Relaxed structures from a DFT study of In on Al's site at the threading screw (c-type) dislocation in AlN (P63mc)

They can include metastable forms and reference structures, such as a clean host or a free molecule. Learned potentials proposed many of the starting structures, and made any amorphous part.

The defect in the dipole's cell (Al335InN336, charge +2), relaxed in r2SCAN:
672
Lattice="17.0646 -18.8737 2.4891 20.2065 18.8737 -2.4891 0 0 9.9566" pbc="T T T"
N 26.646 11.681 -1.417
N 17.357 11.709 -1.309
N 15.778 14.428 -1.275
N 20.454 11.701 -1.193
N 23.553 11.696 -1.23
N 18.893 14.418 -1.069
Al 14.228 9.899 -1.009
N 22.005 14.406 -1.035
Al 26.673 9.883 -0.875
Al 15.799 7.228 -0.819
Al 25.11 7.201 -0.754
Al 17.346 9.898 -0.756
Al 15.776 12.581 -0.809
N 20.448 17.11 -0.776
Al 23.562 9.892 -0.689
Al 25.123 12.58 -0.671
Al 17.342 4.508 -0.558
Al 18.896 7.198 -0.646
Al 22.003 7.197 -0.624
Al 20.453 9.892 -0.647
Al 18.9 12.59 -0.603
Al 22.013 12.585 -0.563
Al 20.442 4.505 -0.472
Al 23.55 4.51 -0.533
Al 17.336 15.286 -0.47
Al 20.46 15.278 -0.369
Al 18.888 1.814 -0.237
Al 21.984 1.818 -0.235
N 34.345 1.793 -0.223
N 4.916 4.511 -0.101
Al 1.806 0.886 0.104
Al 4.904 0.886 0.098
N 7.982 4.622 0.101
Al 29.103 -1.111 0.184
Al 14.106 -0.921 0.197
Al 26.365 -0.874 0.197
Al 35.959 0.879 0.162
N 31.058 1.714 0.151
N 9.337 2.082 0.177
N 32.821 4.48 0.223
Al 7.945 0.931 0.253
Al 32.783 0.874 0.29
N 9.6 7.218 0.409
Al 15.76 -3.581 0.491
Al 25.043 -3.594 0.525
Al 6.459 3.6 0.486
N 11.065 -4.505 0.6
N 11.161 4.513 0.591
N 11.158 9.909 0.558
N 29.735 -4.451 0.715
Al 11.066 1.503 0.675
N 29.708 4.493 0.663
Al 12.662 -3.529 0.824
Al 7.981 6.355 0.813
N 12.711 7.214 0.767
Al 26.591 -6.343 0.914
Al 31.309 3.56 0.912
Al 9.451 3.777 0.886
N 28.191 7.186 0.873
N 14.261 9.908 0.892
Al 28.031 -3.703 0.984
N 12.875 1.967 1.036
N 26.636 9.874 1.024
N 7.98 -4.486 1.057
N 26.63 4.485 1.111
N 14.282 4.559 1.098
N 15.818 7.216 1.082
N 25.086 7.185 1.144
N 17.363 9.905 1.143
N 15.812 12.606 1.087
Al 11.132 -6.286 1.179
N 9.565 -1.734 1.225
N 28.23 1.755 1.248
Al 11.119 6.308 1.172
N 23.545 9.895 1.211
N 25.095 12.595 1.231
Al 9.576 -8.991 1.318
Al 29.721 -6.281 1.292
N 31.281 -1.696 1.305
N 17.346 4.477 1.342
Al 29.783 6.291 1.274
N 18.902 7.187 1.254
N 21.995 7.187 1.277
Al 12.673 9 1.329
N 20.452 9.898 1.253
N 18.909 12.611 1.296
N 22.002 12.603 1.336
N 4.903 -4.475 1.353
N 20.443 4.475 1.429
N 23.541 4.481 1.37
N 17.362 15.323 1.427
Al 9.567 -3.615 1.511
N 6.433 -1.773 1.533
N 25.077 1.794 1.546
Al 28.225 8.984 1.464
Al 14.229 11.68 1.496
N 20.459 15.307 1.53
Al 8.02 -6.299 1.552
N 15.768 1.75 1.577
Al 12.704 3.684 1.56
Al 28.224 3.664 1.583
Al 14.236 6.346 1.58
Al 26.663 6.308 1.633
Al 15.79 9.004 1.632
Al 31.24 -3.6 1.662
N 3.352 -1.768 1.679
N 34.378 -1.734 1.668
N 30.028 -0.906 1.705
Al 29.882 1.007 1.666
N 18.879 1.77 1.664
N 21.989 1.772 1.668
Al 25.109 8.985 1.717
Al 26.658 11.652 1.666
Al 17.334 6.297 1.815
Al 18.897 8.987 1.806
Al 22.004 8.99 1.836
Al 17.353 11.679 1.766
Al 23.562 11.683 1.848
Al 15.816 14.341 1.785
Al 6.474 -3.607 1.92
Al 15.77 3.607 1.914
Al 25.1 3.625 1.95
Al 20.444 6.294 1.91
Al 23.551 6.3 1.855
Al 20.456 11.684 1.884
N 17.297 -0.929 1.987
N 20.421 -0.921 1.977
N 23.535 -0.919 2.016
N 26.568 -0.85 2.039
N 1.798 0.926 2.004
N 4.904 0.932 2.003
Al 18.911 14.376 2.006
Al 22.016 14.376 2.042
Al 3.366 -3.599 2.086
N 14.089 -0.977 2.116
N 7.95 0.944 2.118
N 35.946 0.933 2.058
Al 18.88 3.602 2.071
Al 21.99 3.604 2.081
Al 7.889 -0.884 2.225
Al 10.674 -0.711 2.205
Al 14.133 0.947 2.186
Al 26.579 0.944 2.208
N 32.762 0.994 2.212
N 18.866 -14.377 2.342
N 18.87 -3.611 2.256
N 21.991 -3.607 2.274
Al 4.902 -0.909 2.344
Al 17.311 0.91 2.332
Al 20.479 17.068 2.304
N 15.738 -14.385 2.439
N 20.43 -6.293 2.44
N 15.749 -3.619 2.386
N 25.12 -3.59 2.43
Al 1.812 -0.907 2.391
Al 32.856 -0.87 2.358
Al 35.977 -0.903 2.403
Al 20.425 0.912 2.362
Al 23.531 0.922 2.351
N 10.981 1.006 2.44
N 6.475 3.625 2.392
N 17.312 -11.692 2.52
N 20.426 -11.677 2.49
N 18.872 -8.99 2.522
N 17.316 -6.302 2.491
N 23.551 -6.287 2.543
N 23.525 -11.638 2.611
N 15.762 -9.008 2.634
N 21.983 -8.971 2.558
N 14.194 -11.691 2.697
N 25.105 -8.977 2.746
N 14.206 -6.343 2.689
N 12.635 -3.683 2.728
Al 15.734 -1.768 2.724
Al 18.86 -1.781 2.66
Al 21.971 -1.78 2.676
Al 3.362 1.785 2.685
N 9.555 3.703 2.745
N 8.027 6.334 2.713
N 26.662 -6.285 2.814
Al 25.101 -1.753 2.783
Al 6.441 1.789 2.78
Al 34.426 1.79 2.824
N 31.288 3.658 2.807
Al 17.322 -15.293 2.89
Al 20.426 -15.292 2.864
N 12.642 -8.999 2.886
Al 20.425 -4.476 2.91
N 28.244 -3.631 2.877
Al 18.879 -12.595 3.04
N 11.079 -11.689 2.998
Al 17.322 -4.48 2.964
Al 23.537 -4.469 2.998
Al 9.496 1.857 3.048
Al 4.912 4.489 2.974
Al 14.216 -15.299 3.065
Al 15.776 -12.597 3.143
Al 21.973 -12.582 3.086
Al 17.333 -9.899 3.148
Al 20.427 -9.884 3.112
Al 18.878 -7.184 3.071
Al 21.975 -7.171 3.101
N 11.084 -6.306 3.079
In 28.466 -1.514 3.149
N 11.161 6.287 3.073
Al 23.516 -9.863 3.23
N 9.536 -8.996 3.216
Al 15.787 -7.208 3.193
N 29.791 -6.262 3.194
Al 14.239 -4.54 3.174
Al 7.98 4.528 3.232
N 29.744 6.291 3.176
N 12.713 8.981 3.23
Al 14.229 -9.895 3.327
Al 25.074 -7.181 3.288
Al 26.624 -4.475 3.303
Al 12.723 -1.96 3.316
Al 32.899 4.532 3.277
Al 12.673 -12.59 3.387
N 9.425 -3.724 3.381
Al 31.448 1.938 3.402
N 28.134 3.676 3.443
N 28.195 8.981 3.364
N 14.278 11.672 3.395
Al 26.633 -9.87 3.484
Al 12.679 -7.203 3.477
N 7.959 -6.332 3.453
N 12.672 3.529 3.457
N 14.252 6.278 3.474
N 26.626 6.303 3.532
Al 9.566 7.197 3.479
N 15.815 8.979 3.531
Al 11.126 -9.895 3.623
Al 28.188 -7.179 3.603
N 31.338 -3.502 3.561
N 29.7 1.108 3.602
N 25.089 8.985 3.617
Al 11.123 9.886 3.637
N 26.638 11.667 3.567
Al 11.101 -4.515 3.665
Al 11.076 4.501 3.689
N 17.352 6.271 3.714
N 18.912 8.976 3.705
N 22.003 8.983 3.737
N 17.38 11.674 3.662
N 23.554 11.696 3.748
N 15.86 14.353 3.671
Al 9.569 -7.209 3.837
Al 29.74 -4.506 3.81
N 6.432 -3.575 3.83
N 10.964 -1.369 3.8
N 15.789 3.565 3.805
Al 29.781 4.522 3.761
N 20.45 6.273 3.81
N 23.543 6.273 3.756
N 20.463 11.691 3.784
N 25.093 3.566 3.854
Al 12.664 7.191 3.857
Al 28.222 7.201 3.947
N 18.923 14.397 3.905
N 22.016 14.404 3.943
N 3.345 -3.571 3.985
N 18.89 3.574 3.969
N 21.992 3.572 3.979
Al 14.232 9.873 3.976
N 7.907 -0.865 4.072
N 26.597 0.84 4.08
N 14.125 0.867 4.1
Al 28.054 1.953 4.14
Al 26.666 9.876 4.108
Al 7.972 -4.594 4.174
Al 9.29 -2.054 4.204
N 4.887 -0.874 4.243
N 32.891 -0.826 4.244
N 17.311 0.878 4.225
N 23.543 0.883 4.248
Al 14.198 4.488 4.152
Al 26.638 4.558 4.224
Al 15.779 7.187 4.16
Al 25.101 7.207 4.227
Al 17.349 9.871 4.223
Al 15.811 12.537 4.172
N 20.476 17.106 4.204
N 1.807 -0.875 4.29
N 35.991 -0.865 4.297
N 20.435 0.882 4.26
Al 12.454 1.765 4.256
Al 18.89 7.185 4.331
Al 20.454 9.884 4.331
Al 23.559 9.893 4.29
Al 25.124 12.582 4.308
Al 4.909 -4.502 4.431
Al 17.315 4.493 4.418
Al 23.547 4.499 4.448
Al 21.999 7.192 4.355
Al 18.911 12.572 4.376
Al 22.016 12.584 4.416
Al 20.436 4.497 4.506
Al 17.373 15.253 4.509
Al 31.543 -1.972 4.589
N 15.804 -1.824 4.619
N 18.895 -1.81 4.558
N 22.018 -1.808 4.572
N 3.387 1.812 4.585
Al 15.706 1.803 4.596
Al 20.474 15.273 4.61
Al 6.441 -1.806 4.67
N 25.201 -1.803 4.691
Al 34.463 -1.804 4.739
N 6.524 1.812 4.681
Al 18.862 1.807 4.733
Al 21.984 1.81 4.749
Al 25.105 1.802 4.668
N 34.465 1.83 4.718
N 17.313 -15.261 4.789
N 20.428 -15.26 4.764
N 20.448 -4.494 4.811
Al 3.362 -1.807 4.765
N 18.878 -12.577 4.94
N 17.332 -4.507 4.863
N 23.583 -4.489 4.903
N 9.707 1.86 4.906
N 4.942 4.501 4.876
N 14.196 -15.253 4.959
N 15.762 -12.576 5.042
N 21.988 -12.566 4.987
N 17.329 -9.897 5.047
N 20.437 -9.88 5.012
N 18.885 -7.193 4.971
N 22 -7.18 5.002
Al 20.442 -0.882 5.048
N 23.546 -9.867 5.128
N 15.787 -7.231 5.092
N 14.266 -4.617 5.07
N 12.912 -2.076 5.149
Al 17.345 -0.882 5.058
Al 23.565 -0.879 5.071
Al 1.838 0.888 5.083
Al 4.946 0.883 5.087
Al 36.025 0.893 5.139
N 8.061 4.519 5.122
Al 17.326 -17.086 5.198
N 14.209 -9.886 5.226
N 25.119 -7.187 5.185
N 26.72 -4.487 5.191
Al 14.304 -0.926 5.222
Al 8.137 0.925 5.183
N 31.569 2.061 5.195
N 32.898 4.591 5.177
N 12.651 -12.553 5.279
Al 18.887 -3.578 5.334
Al 26.746 -0.91 5.266
Al 18.882 -14.391 5.419
N 26.672 -9.878 5.383
N 12.649 -7.21 5.379
Al 21.994 -3.578 5.35
N 28.576 -1.698 5.368
Al 32.993 0.945 5.372
N 9.613 7.198 5.377
Al 15.784 -14.387 5.518
N 11.093 -9.894 5.523
N 28.244 -7.191 5.502
Al 20.433 -6.275 5.517
Al 15.79 -3.595 5.452
Al 25.11 -3.584 5.523
Al 6.484 3.582 5.48
N 11.158 9.884 5.536
Al 17.337 -11.694 5.598
Al 20.429 -11.684 5.568
Al 18.883 -8.984 5.599
Al 21.976 -8.973 5.638
Al 17.338 -6.287 5.564
Al 23.536 -6.277 5.622
N 11.088 -4.507 5.564
Al 29.902 1.378 5.595
N 11.182 4.506 5.582
Al 23.515 -11.666 5.697
Al 15.796 -9.004 5.714
N 9.539 -7.205 5.737
N 29.865 -4.525 5.694
Al 11.184 -1.496 5.651
N 29.759 4.504 5.66
Al 14.238 -11.676 5.773
Al 25.081 -8.984 5.821
Al 14.268 -6.349 5.783
Al 9.584 3.531 5.807
Al 8.02 6.295 5.784
N 12.708 7.196 5.753
N 28.194 7.2 5.847
Al 26.641 -6.297 5.878
Al 12.799 -3.772 5.857
Al 28.252 -3.618 5.913
N 14.263 9.889 5.874
Al 12.681 -8.995 5.965
N 9.376 -1.961 6.017
N 28.115 1.913 5.981
Al 31.44 3.733 5.978
N 14.27 4.49 6.034
N 26.647 9.897 6.007
Al 11.131 -11.676 6.083
Al 11.131 -6.302 6.144
N 7.968 -4.552 6.078
N 26.633 4.529 6.123
N 15.813 7.193 6.056
N 25.089 7.201 6.127
N 17.369 9.884 6.123
N 15.84 12.558 6.07
N 12.685 1.739 6.199
Al 11.116 6.286 6.163
Al 29.785 6.309 6.249
N 18.905 7.182 6.233
N 20.457 9.894 6.232
N 23.549 9.902 6.19
N 25.106 12.608 6.207
Al 9.577 -8.992 6.294
Al 29.749 -6.316 6.293
N 4.905 -4.47 6.331
N 17.346 4.48 6.321
N 23.55 4.472 6.347
N 22 7.185 6.256
Al 12.675 8.985 6.309
N 18.918 12.599 6.277
N 22.009 12.605 6.316
N 31.469 -1.875 6.388
N 20.449 4.475 6.407
Al 28.231 8.997 6.442
N 17.373 15.291 6.411
Al 9.547 -3.679 6.538
N 15.816 1.778 6.5
Al 12.682 3.619 6.489
Al 28.215 3.642 6.533
Al 14.231 6.3 6.534
Al 14.235 11.668 6.468
N 20.466 15.303 6.51
Al 8.014 -6.34 6.555
N 34.463 -1.775 6.63
N 6.484 -1.744 6.567
N 25.135 1.748 6.569
N 18.895 1.774 6.635
N 22.003 1.772 6.649
Al 26.666 6.331 6.621
Al 15.789 8.988 6.606
Al 26.681 11.687 6.645
Al 31.35 -3.724 6.689
N 3.373 -1.765 6.666
Al 25.115 9.001 6.696
Al 17.363 11.659 6.747
Al 29.923 -0.991 6.816
Al 17.337 6.296 6.793
Al 23.558 6.298 6.83
Al 18.903 8.982 6.785
Al 22.01 8.991 6.814
Al 23.572 11.691 6.825
Al 15.833 14.299 6.78
Al 6.482 -3.602 6.9
N 20.435 -0.92 6.948
Al 15.777 3.611 6.891
Al 25.116 3.611 6.916
Al 20.448 6.293 6.888
Al 20.464 11.682 6.862
N 17.339 -0.928 6.963
N 23.534 -0.928 6.961
N 1.828 0.926 6.984
N 4.949 0.934 6.982
N 35.999 0.929 7.04
Al 18.886 3.604 7.044
Al 18.918 14.369 6.984
Al 22.026 14.38 7.02
N 17.342 -17.056 7.096
Al 3.374 -3.597 7.069
N 26.668 -0.979 7.148
N 14.297 -0.938 7.087
N 8.158 0.981 7.104
Al 21.997 3.604 7.058
N 18.882 -3.611 7.235
Al 8.12 -0.943 7.173
Al 11.571 0.722 7.179
Al 14.358 0.889 7.195
N 32.96 0.908 7.226
Al 26.741 0.953 7.172
N 18.886 -14.374 7.32
N 21.994 -3.613 7.251
Al 4.941 -0.906 7.327
Al 32.954 -0.928 7.332
N 30.051 0.73 7.257
Al 17.346 0.913 7.304
Al 20.437 0.913 7.335
Al 23.549 0.911 7.313
Al 20.473 17.067 7.28
N 15.773 -14.364 7.417
N 20.434 -6.298 7.417
N 15.771 -3.621 7.358
N 25.108 -3.631 7.417
N 11.27 -0.995 7.413
Al 1.831 -0.906 7.373
Al 36.007 -0.909 7.387
N 6.497 3.622 7.376
N 17.325 -11.685 7.499
N 20.438 -11.682 7.469
N 18.879 -8.991 7.5
N 21.988 -8.987 7.537
N 17.324 -6.304 7.466
N 23.546 -6.305 7.521
N 23.547 -11.676 7.593
N 15.772 -8.997 7.614
Al 18.878 -1.782 7.64
Al 21.963 -1.783 7.646
N 14.219 -11.655 7.674
N 25.1 -9.008 7.717
N 14.222 -6.328 7.683
N 12.693 -3.697 7.716
Al 15.804 -1.785 7.745
Al 25.017 -1.787 7.735
Al 3.388 1.785 7.66
Al 6.513 1.772 7.715
N 9.612 3.688 7.713
N 8.039 6.343 7.676
Al 20.445 -15.293 7.842
N 26.643 -6.365 7.767
N 28.187 -3.792 7.769
Al 34.472 1.782 7.831
Al 17.345 -15.287 7.87
N 12.647 -8.986 7.865
Al 17.333 -4.486 7.939
Al 20.426 -4.482 7.889
N 31.315 3.57 7.856
Al 14.25 -15.267 8.03
Al 18.888 -12.594 8.019
N 11.092 -11.668 7.985
Al 18.881 -7.187 8.05
N 11.089 -6.28 8.045
Al 23.517 -4.491 7.985
Al 12.752 -1.85 8.018
Al 4.923 4.481 7.956
Al 15.789 -12.582 8.121
Al 21.983 -12.595 8.067
Al 17.338 -9.894 8.128
Al 20.43 -9.89 8.091
Al 21.972 -7.186 8.08
Al 31.312 1.694 8.084
N 11.164 6.309 8.064
N 29.741 6.259 8.148
Al 23.52 -9.893 8.206
N 9.54 -8.974 8.196
Al 15.797 -7.201 8.181
N 29.78 -6.303 8.192
Al 14.268 -4.523 8.201
Al 27.925 -2.055 8.168
Al 8.008 4.541 8.161
N 12.713 8.999 8.208
Al 14.239 -9.875 8.309
Al 25.058 -7.222 8.262
Al 26.578 -4.59 8.253
Al 9.524 1.964 8.3
Al 32.904 4.476 8.29
N 28.199 8.974 8.342
Al 12.707 -12.537 8.375
N 7.999 -6.272 8.45
N 9.578 -3.521 8.436
N 12.823 3.73 8.358
N 14.291 6.337 8.435
N 14.256 11.706 8.367
Al 26.631 -9.893 8.46
Al 12.683 -7.19 8.45
N 28.181 3.531 8.451
N 26.645 6.283 8.519
Al 9.567 7.201 8.463
N 15.817 9.011 8.506
Al 11.128 -9.878 8.605
Al 28.176 -7.209 8.587
N 31.405 -3.723 8.552
N 29.734 -1.499 8.567
Al 11.147 4.517 8.648
N 25.096 8.984 8.595
Al 11.12 9.888 8.615
Al 11.173 -4.496 8.663
Al 29.8 4.479 8.727
N 17.361 6.287 8.695
N 23.547 6.278 8.73
N 18.908 8.991 8.686
N 22.003 8.988 8.715
Al 9.586 -7.187 8.828
Al 29.719 -4.528 8.778
N 6.462 -3.559 8.79
N 11.283 1.376 8.778
N 15.818 3.581 8.8
N 25.088 3.577 8.813
N 20.453 6.281 8.788
Al 12.68 7.211 8.823
N 18.904 3.579 8.944
Al 28.233 7.191 8.932
N 3.361 -3.569 8.967
N 14.34 0.87 9.043
N 21.996 3.58 8.958
Al 8.053 -4.483 9.131
N 8.126 -0.862 9.087
N 26.661 0.874 9.097
Al 9.8 -1.76 9.241
N 4.938 -0.873 9.22
N 32.867 -0.931 9.206
N 17.36 0.879 9.204
N 20.441 0.883 9.235
N 23.536 0.88 9.212
Al 12.958 2.059 9.18
Al 26.655 4.523 9.178
Al 14.279 4.598 9.15
Al 31.383 -1.996 9.269
N 1.813 -0.879 9.271
N 35.969 -0.881 9.286
Al 4.938 -4.489 9.407
Al 28.141 1.912 9.355
N 18.845 -1.81 9.541
N 21.93 -1.813 9.546
Al 6.545 -1.798 9.585
N 15.717 -1.81 9.647
N 24.929 -1.834 9.611
N 3.351 1.812 9.559
N 6.443 1.829 9.611
Al 15.808 1.811 9.637
Al 25.083 1.839 9.605
N 20.44 -15.26 9.742
Al 3.389 -1.803 9.735
Al 34.424 -1.825 9.718
N 17.325 -15.261 9.77
N 17.299 -4.502 9.842
N 20.418 -4.5 9.79
N 14.211 -15.266 9.932
N 18.878 -12.576 9.919
N 23.526 -4.513 9.883
N 12.534 -1.857 9.877
N 15.761 -12.577 10.021
N 21.99 -12.574 9.967
N 17.319 -9.891 10.028
N 20.43 -9.883 9.991
N 18.869 -7.193 9.951
N 21.981 -7.19 9.98
N 27.671 -2.105 9.994
Al 17.294 -0.878 10.049
Al 20.388 -0.879 10.033
N 23.536 -9.878 10.104
N 15.758 -7.205 10.078
N 26.593 -4.612 10.15
N 14.183 -4.519 10.092
Al 23.433 -0.87 10.07
Al 17.35 -17.087 10.18
N 14.2 -9.891 10.209
N 25.083 -7.226 10.162
N 12.649 -12.591 10.276
N 12.633 -7.204 10.349
Al 18.861 -3.579 10.313
Al 21.957 -3.582 10.33
Al 18.889 -14.391 10.398
N 26.666 -9.88 10.362
Al 15.786 -14.389 10.493
Al 20.429 -11.687 10.546
N 11.09 -9.901 10.503
N 28.218 -7.193 10.49
Al 17.322 -6.281 10.548
Al 20.419 -6.279 10.497
Al 17.333 -11.691 10.577
Al 18.876 -8.984 10.578
Al 21.97 -8.978 10.614
Al 23.516 -6.29 10.599
Al 23.518 -11.672 10.668
Al 15.781 -8.992 10.693
N 9.541 -7.199 10.724
Al 14.233 -11.688 10.757
Al 25.067 -9.001 10.801
Al 14.224 -6.297 10.755
Al 12.675 -8.99 10.943
Al 11.126 -11.692 11.057
N 17.294 -17.067 12.081
